Relaxed surfaces of SrLi2O2 (P-3m1)

Miller indices refer to the conventional cell with roughly a = 3.5 Å, c = 5.6 Å. A slab's termination, or an adsorbate's site, needn't be the most stable one. Unless it was free, the lattice is the bulk crystal's, which may come from another functional.

A (01-11) slab (12 Li, 12 O and 6 Sr atoms), relaxed in r2SCAN:
30
Lattice="3.4953 0 0 -1.7477 6.3903 0 0 0 30.179" pbc="T T F"
Li 1.748 3.568 7.923
Sr 0 0.011 8.316
O 0 4.583 8.287
O 1.748 1.821 8.659
Li 0 2.874 9.201
Li 0 4.924 10.276
O 1.748 6.017 10.789
Sr 1.748 1.404 11.084
O 0 3.254 11.253
Li 1.748 4.349 11.731
Li 1.748 6.36 13.086
O 1.748 1.051 13.586
Sr 0 2.895 13.732
O 1.748 4.685 13.945
Li 0 5.771 14.513
Li 1.748 1.398 15.666
O 0 2.484 16.234
Sr 1.748 4.274 16.447
O 0 6.119 16.593
Li 0 0.809 17.093
Li 0 2.821 18.448
O 1.748 3.915 18.926
Sr 0 5.766 19.095
O 0 1.152 19.39
Li 1.748 2.246 19.903
Li 1.748 4.295 20.978
O 0 5.348 21.52
Sr 0 0.768 21.863
O 1.748 2.586 21.892
Li 0 3.601 22.256

A (0001) slab (6 Li, 6 O and 3 Sr atoms), relaxed in r2SCAN:
15
Lattice="3.4953 0 0 -1.7477 3.027 0 0 0 31.0995" pbc="T T F"
Li 0 2.018 7.726
O 1.748 1.009 8.373
Sr 0 0 9.903
O 0 2.018 11.418
Li 1.748 1.009 12.128
Li 0 2.018 13.323
O 1.748 1.009 14.034
Sr 0 0 15.55
O 0 2.018 17.065
Li 1.748 1.009 17.776
Li 0 2.018 18.971
O 1.748 1.009 19.681
Sr 0 0 21.197
O 0 2.018 22.726
Li 1.748 1.009 23.374

A (01-11) slab (16 Li, 16 O and 8 Sr atoms), relaxed in r2SCAN with the first 10 atoms held:
40
Lattice="3.4953 0 0 -1.7477 6.3903 0 0 0 35.5108" pbc="T T F"
Li 1.748 1.389 15.698
O 0 2.496 16.248
Sr 1.748 4.302 16.422
O 0 6.107 16.597
Li 0 0.824 17.147
Li 0 2.823 18.364
O 1.748 3.93 18.914
Sr 0 5.735 19.088
O 0 1.151 19.263
Li 1.748 2.258 19.813
Li 1.748 3.576 7.924
Sr 0 0.019 8.319
O 0 4.592 8.291
O 1.748 1.828 8.661
Li 0 2.886 9.208
Li 0 4.936 10.29
O 1.748 6.024 10.8
Sr 1.748 1.415 11.083
O 0 3.258 11.257
Li 1.748 4.352 11.745
Li 1.748 6.362 13.065
O 1.748 1.052 13.582
Sr 0 2.885 13.738
O 1.748 4.686 13.931
Li 0 5.775 14.494
Li 1.748 4.262 21.017
O 0 5.351 21.58
Sr 0 0.761 21.772
O 1.748 2.594 21.928
Li 0 3.675 22.445
Li 0 5.685 23.766
O 0 0.389 24.254
Sr 1.748 2.232 24.428
O 0 4.013 24.711
Li 1.748 5.101 25.221
Li 0 0.76 26.303
O 1.748 1.818 26.849
Sr 0 3.628 27.191
O 1.748 5.445 27.219
Li 1.748 0.071 27.586
